Relaxed point defects in TaSrNa3O5 (P-1)

Each is one defect in a periodic cell, named by the atoms that it adds and removes. Nearby atoms may have rearranged, and its site needn't be the most stable one. Unless it was free, the lattice is the bulk crystal's, which may come from another functional.

Ca in place of one Na atom (CaNa23O40Sr8Ta8, charge -1), loosely relaxed in r2SCAN:
80
Lattice="-3.901 6.6545 5.6344 1.7855 -9.9783 5.5138 7.6566 6.7152 5.4531" pbc="T T T"
O 1.312 0.626 2.214
Na 1.339 -3.436 3.388
Sr 0.307 2.167 3.883
O 2.311 3.878 3.891
Ca 2.26 -0.524 4.346
O 4.31 0.683 4.343
O 1.443 -7.672 4.447
O -1.437 0.614 4.458
O 0.361 -1.808 4.716
Ta 1.422 5.228 5.033
O 2.669 -4.2 5.21
O 5.556 4.195 5.198
O -0.221 4.184 5.278
Na 0.387 -5.765 5.515
Na 3.217 2.484 5.53
O 1.157 0.918 5.76
Ta 2.25 -8.524 6.028
Ta -0.67 -0.407 6.011
Ta 5.188 -0.162 6.006
O 3.539 -1.511 6.099
O 6.527 6.822 6.134
O 0.743 6.813 6.192
O 2.228 4.367 6.63
Na 1.371 -2.812 6.668
Na -1.525 5.502 6.706
Na 4.248 5.573 6.655
O 4.29 1.189 7.117
O 1.366 -7.172 7.164
Sr 3.291 -5.462 7.203
Sr 0.392 2.785 7.216
Sr 6.188 2.932 7.232
O -1.509 1.191 7.27
Na 5.255 8.297 7.543
O 5.962 -0.971 7.614
Na 2.314 -0.02 7.582
Na -0.496 8.273 7.598
O 0.244 -1.058 7.678
O 3.143 7.359 7.686
Na 7.112 5.868 8.209
Na 4.191 -2.429 8.266
Na 1.371 5.832 8.3
O 2.396 -3.94 8.883
O -0.464 4.375 8.95
O 5.336 4.469 8.896
Na 0.271 -4.869 9.036
Na 6.053 -4.847 8.976
Na 3.251 3.457 9.091
O 7.048 2.188 9.33
Sr -0.652 0.443 9.361
Sr 5.153 0.619 9.358
O 1.262 2.205 9.44
Sr 2.229 8.86 9.37
O 4.182 10.545 9.429
Na 1.302 -2.162 9.93
Na 7.076 -2.129 9.863
O 3.31 -0.941 9.944
Na 4.189 6.179 9.951
O 4.808 -3.385 10.38
O 1.941 4.924 10.437
O -0.967 -3.442 10.494
Ta 0.387 3.53 10.585
Ta 6.222 3.789 10.579
Ta 3.297 11.889 10.573
O 4.468 2.509 10.788
Na 2.357 0.973 11.065
Na 5.115 9.119 11.088
O 5.77 -0.754 11.303
O 2.875 7.582 11.339
O -0.016 -0.822 11.414
Ta 4.13 -1.797 11.544
O 5.233 5.18 11.836
O 7.009 2.783 12.139
O 1.177 2.717 12.214
Na 3.263 3.949 12.189
O 4.116 11.029 12.168
O 3.235 -0.448 12.684
Sr 5.179 1.311 12.709
Na 4.2 6.733 13.135
Na 6.031 4.234 13.817
O 4.261 2.742 14.465

Ca in place of one Na atom (CaNa23O40Sr8Ta8, charge -3), relaxed in r2SCAN:
80
Lattice="-3.901 6.6545 5.6344 1.7855 -9.9783 5.5138 7.6566 6.7152 5.4531" pbc="T T T"
O 1.234 0.566 2.151
Na 1.365 -3.401 3.456
Sr 0.395 2.131 3.863
O 2.315 3.862 3.905
O 1.371 -7.704 4.416
Na 2.327 -0.544 4.421
O -1.429 0.584 4.437
O 4.355 0.692 4.388
O 0.314 -1.774 4.719
Ta 1.419 5.215 5.038
O 2.652 -4.199 5.233
O 5.495 4.161 5.235
O -0.199 4.138 5.299
Na 3.308 2.544 5.522
Na 0.361 -5.82 5.552
O 1.085 0.887 5.81
Ta 2.161 -8.681 5.942
Ta 5.166 -0.162 6.004
Ta -0.657 -0.393 6.063
O 3.579 -1.543 6.159
O 0.729 6.786 6.22
O 6.273 6.826 6.325
Na 4.261 5.602 6.624
Na 1.383 -2.807 6.657
O 2.232 4.363 6.655
Na -1.473 5.513 6.706
O 4.275 1.194 7.138
O 1.327 -7.108 7.228
Sr 3.255 -5.552 7.182
Sr 0.42 2.764 7.245
Sr 6.2 2.918 7.183
O -1.519 1.19 7.276
Na 2.31 -0.048 7.525
Na -0.556 8.245 7.578
Na 5.223 8.449 7.601
O 0.232 -1.079 7.701
O 5.957 -0.96 7.652
O 3.115 7.367 7.709
Ca 7.122 5.883 8.249
Na 4.186 -2.463 8.276
Na 1.344 5.853 8.337
O 2.413 -3.966 8.904
O 5.356 4.484 8.892
Na 0.283 -4.992 9.012
Na 6.063 -4.869 9.028
O -0.431 4.339 8.969
Na 3.246 3.457 9.1
O 7.046 2.178 9.333
Sr -0.677 0.412 9.416
Sr 5.117 0.625 9.376
Sr 2.267 8.941 9.432
O 4.203 10.514 9.403
O 1.265 2.184 9.473
Na 6.993 -2.116 9.898
Na 1.233 -2.219 9.969
O 3.293 -0.961 9.963
Na 4.159 6.186 9.976
O -0.744 -3.454 10.357
O 4.793 -3.381 10.397
O 1.956 4.919 10.456
Ta 0.37 3.532 10.608
Ta 6.213 3.752 10.617
Ta 3.343 12.098 10.616
O 4.461 2.525 10.81
Na 2.227 0.854 11.092
Na 5.175 9.209 11.063
O 5.722 -0.728 11.328
O 0.015 -0.795 11.382
O 2.886 7.566 11.378
Ta 4.103 -1.804 11.582
O 5.215 5.179 11.834
O 7.004 2.774 12.143
O 1.18 2.687 12.227
Na 3.235 3.946 12.221
O 4.115 11.122 12.241
O 3.206 -0.457 12.717
Sr 5.144 1.315 12.776
Na 4.186 6.713 13.178
Na 6.066 4.221 13.82
O 4.241 2.807 14.494

Ca in place of one Na atom (CaNa23O40Sr8Ta8, charge -2, atomic moments summing to 0.8 μB), loosely relaxed in r2SCAN:
80
Lattice="-3.901 6.6545 5.6344 1.7855 -9.9783 5.5138 7.6566 6.7152 5.4531" pbc="T T T"
O 1.231 0.59 2.164
Ca -0.517 -0.84 2.792
Na 1.363 -3.401 3.452
Sr 0.381 2.141 3.888
O 2.312 3.858 3.911
O 1.386 -7.682 4.421
Na 2.325 -0.549 4.424
O -1.429 0.583 4.424
O 4.35 0.686 4.385
O 0.321 -1.774 4.708
Ta 1.422 5.213 5.048
O 2.652 -4.205 5.235
O 5.546 4.174 5.205
O -0.21 4.151 5.3
Na 0.389 -5.764 5.535
Na 3.217 2.447 5.53
O 1.085 0.895 5.809
Ta 2.19 -8.577 5.98
Ta 5.169 -0.169 6.009
Ta -0.659 -0.413 6.058
O 3.582 -1.546 6.161
O 0.728 6.794 6.22
O 6.375 6.819 6.253
Na 4.247 5.579 6.635
Na 1.386 -2.794 6.651
O 2.232 4.357 6.655
Na -1.485 5.515 6.723
O 4.276 1.188 7.14
O 1.355 -7.125 7.191
Sr 3.278 -5.498 7.207
Sr 0.406 2.774 7.248
Sr 6.18 2.895 7.201
O -1.512 1.174 7.267
Na 2.311 -0.047 7.526
O 5.965 -0.963 7.649
Na -0.545 8.246 7.614
Na 5.221 8.403 7.565
O 0.232 -1.081 7.706
O 3.127 7.359 7.704
Na 4.192 -2.454 8.279
Na 1.337 5.842 8.336
O 2.404 -3.957 8.913
O 5.361 4.488 8.885
Na 0.283 -4.935 9.048
Na 6.052 -4.869 9
O -0.437 4.34 8.97
Na 3.243 3.458 9.098
O 7.039 2.194 9.339
Sr -0.656 0.437 9.397
Sr 5.13 0.614 9.371
Sr 2.241 8.888 9.41
O 4.175 10.526 9.438
O 1.262 2.187 9.47
Na 7.007 -2.118 9.878
Na 1.255 -2.195 9.963
O 3.292 -0.957 9.966
Na 4.157 6.175 9.976
O -0.852 -3.447 10.432
O 4.796 -3.388 10.402
O 1.952 4.921 10.453
Ta 0.368 3.537 10.604
Ta 6.217 3.77 10.624
Ta 3.311 11.991 10.585
O 4.465 2.52 10.807
Na 2.311 0.94 11.088
Na 5.135 9.144 11.08
O 5.732 -0.738 11.324
O -0.03 -0.803 11.416
O 2.886 7.572 11.373
Ta 4.102 -1.802 11.576
O 5.207 5.184 11.837
O 1.183 2.69 12.23
O 7.006 2.776 12.152
Na 3.237 3.95 12.209
O 4.103 11.093 12.235
O 3.211 -0.451 12.714
Sr 5.156 1.308 12.748
Na 4.186 6.719 13.174
Na 6.043 4.231 13.826
O 4.25 2.786 14.484

Ca in place of one Na atom (CaNa23O40Sr8Ta8, atomic moments summing to 0.8 μB), loosely relaxed in r2SCAN:
80
Lattice="-3.901 6.6545 5.6344 1.7855 -9.9783 5.5138 7.6566 6.7152 5.4531" pbc="T T T"
O 1.314 0.628 2.225
Na 1.323 -3.394 3.414
Sr 0.313 2.191 3.867
O 2.306 3.877 3.893
Ca 2.275 -0.516 4.332
O 1.445 -7.668 4.439
O 4.299 0.681 4.351
O -1.43 0.637 4.469
O 0.26 -1.776 4.796
Ta 1.424 5.233 5.031
O 2.656 -4.19 5.213
O 5.556 4.195 5.196
O -0.22 4.186 5.287
Na 0.378 -5.794 5.53
Na 3.241 2.512 5.524
O 1.1 0.898 5.783
Ta 2.25 -8.527 6.027
Ta 5.192 -0.167 5.997
O 3.535 -1.504 6.098
Ta -0.64 -0.293 6.054
O 6.529 6.821 6.133
O 0.747 6.815 6.195
O 2.233 4.368 6.636
Na 4.249 5.577 6.647
Na 1.354 -2.809 6.694
Na -1.53 5.512 6.701
O 4.293 1.183 7.112
O 1.364 -7.172 7.158
Sr 3.286 -5.459 7.209
O -1.476 1.18 7.248
Sr 0.406 2.84 7.235
Sr 6.177 2.927 7.199
Na 5.26 8.296 7.53
O 5.98 -0.979 7.602
Na 2.326 -0.022 7.601
Na -0.494 8.282 7.592
O 0.24 -1.036 7.694
O 3.149 7.36 7.686
Na 7.104 5.875 8.214
Na 4.189 -2.446 8.268
Na 1.375 5.849 8.297
O 2.391 -3.942 8.887
O 5.339 4.448 8.888
Na 6.053 -4.852 8.979
O -0.491 4.383 8.957
Na 0.272 -4.875 9.06
Na 3.237 3.463 9.051
Sr 5.141 0.563 9.337
Sr -0.641 0.45 9.394
O 1.258 2.217 9.446
O 7.021 2.205 9.35
Sr 2.228 8.856 9.368
O 4.181 10.545 9.434
Na 1.302 -2.169 9.942
Na 7.077 -2.144 9.865
O 3.309 -0.944 9.939
Na 4.207 6.185 9.918
O 4.809 -3.389 10.38
O 1.941 4.921 10.433
O -0.968 -3.443 10.497
Ta 6.187 3.675 10.536
Ta 0.379 3.534 10.599
Ta 3.296 11.893 10.575
O 4.508 2.516 10.76
Na 2.326 0.938 11.068
Na 5.124 9.148 11.074
O 5.773 -0.757 11.298
O 2.886 7.571 11.339
O -0.017 -0.82 11.416
Ta 4.131 -1.805 11.545
O 5.346 5.173 11.765
O 6.994 2.765 12.127
O 1.18 2.718 12.208
Na 3.253 3.937 12.19
O 4.112 11.021 12.177
O 3.241 -0.448 12.682
Sr 5.174 1.278 12.729
Na 4.213 6.688 13.112
Na 6.055 4.224 13.818
O 4.268 2.74 14.455

Ca in place of one Na atom (CaNa47O80Sr16Ta16, charge +1), relaxed in r2SCAN:
160
Lattice="0.82 5.023 11.1179 7.5643 -9.9479 5.4232 12.6153 1.7226 -5.7554" pbc="T T T"
Na 12.044 0.88 -2.984
Na 13.938 -1.631 -2.33
O 10.289 -0.593 -2.329
O 11.99 -2.765 -1.837
Na 9.185 1.183 -1.298
O 11.198 2.393 -1.278
O 12.763 -0.034 -0.884
O 6.929 -0.087 -0.761
Ta 11.109 -1.417 -0.701
Ta 5.325 -1.433 -0.6
O 15.246 -2.447 -0.533
O 9.48 -2.459 -0.437
Na 12.963 -4.128 -0.214
O 16.502 -5.734 0.012
O 13.685 2.571 0.025
O 7.889 2.556 0.16
Ta 12.004 1.519 0.325
O 19.057 -8.126 0.355
Ta 6.255 1.49 0.409
O 10.455 0.177 0.473
O 4.65 0.136 0.576
O 11.926 -2.265 0.91
Na 13.923 -1.083 0.947
O 6.135 -2.308 1.012
Na 8.153 -1.104 1.016
Na 2.378 -1.14 1.052
O 13.974 -5.451 1.405
Sr 15.863 -3.735 1.463
O 11.149 2.881 1.458
Sr 13.049 4.602 1.52
Sr 4.316 -3.779 1.629
Sr 10.111 -3.751 1.55
Na 17.79 -6.656 1.744
Na 12.018 -6.683 1.835
O 15.689 -7.609 1.908
Na 9.176 1.64 1.899
Na 14.949 1.691 1.877
O 12.851 0.729 1.957
Na 3.411 1.627 1.951
O 7.071 0.684 2.061
O 1.321 0.623 2.234
Na 16.777 -0.738 2.523
Na 11.035 -0.774 2.607
Na 5.294 -0.807 2.672
O 14.986 -2.224 3.149
O 9.21 -2.258 3.24
Na 12.88 -3.181 3.32
O 3.398 -2.265 3.333
Na 7.11 -3.222 3.396
Sr 14.801 -6.111 3.604
Sr 9.032 -6.147 3.706
O 10.921 -4.417 3.748
O 16.708 -4.377 3.656
Sr 6.155 2.18 3.745
Sr 11.952 2.206 3.667
O 13.87 3.925 3.715
O 5.142 -4.445 3.835
O 8.072 3.892 3.803
Na 10.987 -8.788 4.219
O 12.995 -7.59 4.233
Na 13.903 -0.452 4.204
O 15.919 0.769 4.197
Ca 2.307 -0.508 4.308
Na 8.139 -0.47 4.268
O 10.145 0.728 4.284
O 7.226 -7.64 4.353
O 4.301 0.672 4.364
O 17.411 -1.673 4.631
O 11.631 -1.717 4.723
Ta 15.807 -3.031 4.799
O 5.836 -1.751 4.815
Ta 10.028 -3.065 4.886
Ta 12.972 5.27 4.859
O 14.177 -4.099 5.049
Ta 4.272 -3.129 4.991
O 8.392 -4.137 5.142
O 11.337 4.213 5.111
Na 17.682 -5.725 5.282
Na 14.849 2.573 5.333
Na 11.934 -5.748 5.363
Na 9.077 2.553 5.409
Na 6.145 -5.812 5.457
Na 3.327 2.583 5.519
O 12.593 0.925 5.642
O 9.667 -7.438 5.698
O 6.799 0.886 5.716
Ta 16.739 -0.108 5.807
Ta 8.036 -8.501 5.938
Ta 10.959 -0.144 5.895
O 15.138 -1.455 5.97
Ta 5.197 -0.178 6.006
O 3.524 -1.498 6.104
O 9.348 -1.49 6.059
O 16.628 -3.899 6.401
Na 18.643 -2.695 6.419
O 10.847 -3.931 6.493
Na 12.862 -2.733 6.503
O 13.792 4.397 6.464
O 5.064 -3.949 6.59
Na 7.107 -2.76 6.594
O 8.01 4.376 6.551
Na 10.014 5.58 6.561
O 12.922 -7.108 6.972
Sr 14.818 -5.38 7.031
O 10.061 1.207 7.034
O 15.845 1.247 6.956
O 7.142 -7.154 7.074
Sr 9.05 -5.409 7.128
O 4.296 1.173 7.12
Sr 11.966 2.925 7.081
Sr 6.21 2.908 7.185
O 17.567 -0.913 7.444
Na 13.889 0 7.375
O 11.778 -0.947 7.538
Na 8.118 -0.028 7.475
O 5.982 -0.993 7.619
Na 15.746 -2.406 8.09
Na 9.965 -2.431 8.183
Na 7.131 5.881 8.238
O 19.723 -3.861 8.646
O 13.928 -3.893 8.732
Na 17.601 -4.81 8.801
O 8.148 -3.917 8.823
Na 11.818 -4.833 8.898
Na 8.992 3.478 8.942
O 5.318 4.394 8.879
Na 6.039 -4.852 9.001
Na 3.206 3.452 9.038
Sr 16.674 0.553 9.146
Sr 10.889 0.54 9.233
Sr 7.899 -7.736 9.279
O 9.858 -6.07 9.331
Sr 5.12 0.524 9.338
O 7.036 2.235 9.379
Na 18.635 -2.089 9.693
Na 12.849 -2.106 9.767
O 14.867 -0.91 9.778
Na 7.072 -2.14 9.877
O 9.081 -0.928 9.875
O 16.356 -3.355 10.207
O 10.577 -3.37 10.303
Ta 14.749 -4.701 10.369
Ta 8.976 -4.711 10.472
O 1.969 4.903 10.469
O 13.113 -5.773 10.628
O 7.336 -5.774 10.739
O 4.508 2.52 10.768
Na 8.024 0.895 11.008
O 11.543 -0.729 11.217
O 5.755 -0.756 11.308
Ta 15.684 -1.783 11.383
O 14.081 -3.128 11.547
Ta 9.911 -1.795 11.481
O 8.305 -3.144 11.648
O 9.8 -5.589 12.074
Na 11.816 -4.384 12.079
O 9.02 -0.447 12.628
Na 7.06 -1.684 13.031
O 10.732 -2.608 13.12
Na 8.923 -4.096 13.76

Ca in place of one Na atom (CaNa23O40Sr8Ta8, charge +1), loosely relaxed in HSE06:
80
Lattice="-3.901 6.6545 5.6344 1.7855 -9.9783 5.5138 7.6566 6.7152 5.4531" pbc="T T T"
O 1.321 0.631 2.227
Na 1.318 -3.35 3.449
Sr 0.337 2.204 3.854
O 2.29 3.891 3.9
Ca 2.323 -0.504 4.318
O 1.452 -7.672 4.449
O 4.3 0.676 4.373
O -1.409 0.676 4.501
O 0.136 -1.751 4.886
Ta 1.413 5.237 5.037
O 2.643 -4.171 5.224
O 5.557 4.186 5.203
O -0.214 4.173 5.3
Na 3.319 2.586 5.519
O 1.061 0.846 5.78
Ta 2.253 -8.533 6.03
Ta 5.195 -0.177 5.999
O 3.532 -1.495 6.094
Ta -0.606 -0.201 6.087
O 6.537 6.821 6.134
O 0.753 6.811 6.202
O 2.225 4.363 6.637
Na 4.242 5.572 6.648
Na 1.31 -2.806 6.711
Na -1.538 5.517 6.696
O 4.303 1.166 7.116
O 1.372 -7.192 7.165
Sr 3.257 -5.445 7.218
O -1.463 1.151 7.227
Sr 6.189 2.915 7.177
Sr 0.424 2.889 7.263
Na 5.265 8.299 7.523
O 5.986 -0.98 7.607
Na 2.338 -0.037 7.626
Na -0.493 8.291 7.582
O 0.235 -0.986 7.712
O 3.161 7.363 7.683
Na 7.084 5.881 8.228
Na 4.169 -2.459 8.28
Na 1.385 5.855 8.304
Na -1.578 -2.502 8.368
O 2.371 -3.954 8.912
O 5.327 4.395 8.889
Na 6.042 -4.862 8.988
Na 3.211 3.459 9.037
O -0.51 4.385 8.974
Na 0.257 -4.886 9.081
Sr 5.119 0.517 9.331
Sr -0.654 0.461 9.43
O 7.02 2.238 9.376
Sr 2.245 8.836 9.375
O 4.164 10.561 9.442
O 1.234 2.227 9.463
Na 7.076 -2.149 9.875
Na 4.241 6.193 9.895
Na 1.301 -2.167 9.951
O 3.312 -0.948 9.958
O 4.792 -3.395 10.389
O -0.985 -3.443 10.504
Ta 6.147 3.581 10.513
O 1.929 4.906 10.454
Ta 0.368 3.534 10.623
Ta 3.282 11.897 10.584
O 4.526 2.538 10.773
Na 8.008 0.869 11.008
Na 2.248 0.861 11.087
Na 5.159 9.213 11.057
O 5.758 -0.757 11.297
O 2.885 7.545 11.344
O -0.029 -0.813 11.42
Ta 4.134 -1.82 11.557
O 5.5 5.175 11.678
O 6.958 2.731 12.11
O 1.156 2.712 12.21
Na 3.197 3.885 12.237
O 4.097 11.025 12.177
O 3.249 -0.472 12.692
Sr 5.152 1.25 12.757
Na 4.215 6.633 13.092
O 4.257 2.73 14.463

Ca in place of one Na atom (CaNa23O40Sr8Ta8, charge -1), loosely relaxed in HSE06:
80
Lattice="-3.901 6.6545 5.6344 1.7855 -9.9783 5.5138 7.6566 6.7152 5.4531" pbc="T T T"
O 1.319 0.635 2.213
Na 1.332 -3.438 3.4
Sr 0.31 2.161 3.884
O 2.306 3.891 3.888
Ca 2.252 -0.527 4.353
O 4.296 0.672 4.355
O 1.454 -7.67 4.459
O -1.43 0.61 4.469
O 0.346 -1.8 4.736
Ta 1.421 5.229 5.031
O 2.678 -4.196 5.218
O 5.562 4.196 5.201
O -0.212 4.185 5.279
Na 0.389 -5.757 5.511
Na 3.209 2.484 5.528
O 1.152 0.916 5.753
Ta 2.253 -8.525 6.031
Ta -0.664 -0.405 6.011
Ta 5.186 -0.164 6.005
O 3.541 -1.504 6.09
O 6.539 6.822 6.13
O 0.75 6.813 6.185
O 2.219 4.368 6.62
Na 1.366 -2.813 6.675
Na -1.535 5.495 6.703
Na 4.243 5.57 6.662
O 4.294 1.179 7.114
O 1.374 -7.179 7.164
Sr 3.294 -5.458 7.204
Sr 0.388 2.789 7.215
Sr 6.187 2.934 7.233
O -1.497 1.188 7.276
Na 5.258 8.296 7.539
O 5.966 -0.964 7.602
Na 2.311 -0.012 7.576
Na -0.496 8.278 7.589
O 0.245 -1.045 7.674
O 3.143 7.369 7.683
Na 7.115 5.866 8.211
Na 4.188 -2.431 8.263
Na 1.369 5.834 8.298
O 2.393 -3.952 8.887
O 5.339 4.458 8.904
Na 0.266 -4.87 9.043
Na 6.054 -4.847 8.978
O -0.475 4.377 8.964
Na 3.258 3.456 9.098
O 7.038 2.188 9.322
Sr -0.649 0.444 9.363
Sr 5.156 0.617 9.358
O 1.255 2.223 9.443
Sr 2.22 8.854 9.371
O 4.172 10.549 9.432
Na 1.306 -2.16 9.924
Na 7.083 -2.125 9.858
Na 4.195 6.179 9.946
O 3.319 -0.943 9.954
O 4.801 -3.387 10.385
O 1.931 4.925 10.441
O -0.979 -3.443 10.5
Ta 0.381 3.535 10.589
Ta 6.23 3.788 10.574
Ta 3.295 11.888 10.574
O 4.483 2.506 10.788
Na 2.371 0.979 11.063
Na 5.111 9.107 11.091
O 5.761 -0.76 11.3
O 2.862 7.576 11.332
O -0.023 -0.824 11.41
Ta 4.13 -1.801 11.544
O 5.257 5.181 11.822
O 7.002 2.786 12.129
O 1.176 2.722 12.2
Na 3.268 3.946 12.184
O 4.104 11.023 12.158
O 3.241 -0.461 12.684
Sr 5.178 1.311 12.709
Na 4.206 6.737 13.128
Na 6.034 4.235 13.818
O 4.262 2.733 14.468

Ca in place of one Na atom (CaNa23O40Sr8Ta8, atomic moments summing to 0.8 μB), loosely relaxed in HSE06:
80
Lattice="-3.901 6.6545 5.6344 1.7855 -9.9783 5.5138 7.6566 6.7152 5.4531" pbc="T T T"
O 1.317 0.635 2.222
Na 1.325 -3.399 3.418
Sr 0.319 2.186 3.87
O 2.302 3.888 3.892
Ca 2.274 -0.519 4.34
O 4.292 0.674 4.362
O 1.458 -7.667 4.451
O -1.424 0.635 4.479
O 0.249 -1.778 4.804
Ta 1.422 5.234 5.029
O 2.665 -4.188 5.218
O 5.563 4.195 5.2
O -0.21 4.186 5.287
Na 0.38 -5.794 5.528
Na 3.241 2.516 5.526
O 1.095 0.893 5.776
Ta 2.254 -8.527 6.029
Ta 5.19 -0.169 5.997
O 3.538 -1.5 6.09
Ta -0.636 -0.294 6.052
O 6.541 6.821 6.129
O 0.757 6.815 6.189
O 2.225 4.369 6.626
Na 4.243 5.576 6.649
Na 1.348 -2.813 6.697
Na -1.537 5.506 6.699
O 4.297 1.172 7.114
O 1.374 -7.182 7.162
Sr 3.286 -5.456 7.21
O -1.465 1.176 7.249
Sr 0.403 2.843 7.234
Sr 6.178 2.927 7.2
Na 5.26 8.297 7.526
O 5.983 -0.97 7.596
Na 2.321 -0.019 7.597
Na -0.495 8.285 7.583
O 0.238 -1.029 7.688
O 3.149 7.369 7.683
Na 7.102 5.875 8.213
Na 4.184 -2.442 8.266
Na 1.374 5.847 8.297
O 2.389 -3.951 8.891
O 5.34 4.438 8.894
Na 6.054 -4.851 8.983
O -0.498 4.384 8.97
Na 0.269 -4.876 9.063
Na 3.238 3.459 9.06
Sr 5.145 0.563 9.339
Sr -0.64 0.45 9.392
O 1.25 2.229 9.447
O 7.013 2.214 9.351
Sr 2.225 8.852 9.367
O 4.173 10.553 9.432
Na 1.309 -2.164 9.937
Na 7.085 -2.139 9.864
Na 4.211 6.187 9.914
O 3.318 -0.941 9.952
O 4.799 -3.387 10.384
O 1.931 4.921 10.439
O -0.978 -3.443 10.502
Ta 6.193 3.678 10.535
Ta 0.375 3.537 10.601
Ta 3.295 11.892 10.575
O 4.53 2.519 10.762
Na 2.329 0.94 11.068
Na 5.122 9.145 11.075
O 5.763 -0.758 11.295
O 2.872 7.567 11.331
O -0.024 -0.82 11.411
Ta 4.132 -1.806 11.547
O 5.36 5.168 11.752
O 6.988 2.766 12.116
O 1.174 2.721 12.199
Na 3.252 3.931 12.191
O 4.1 11.019 12.166
O 3.247 -0.457 12.683
Sr 5.173 1.281 12.728
Na 4.219 6.689 13.101
Na 6.054 4.225 13.818
O 4.267 2.731 14.46
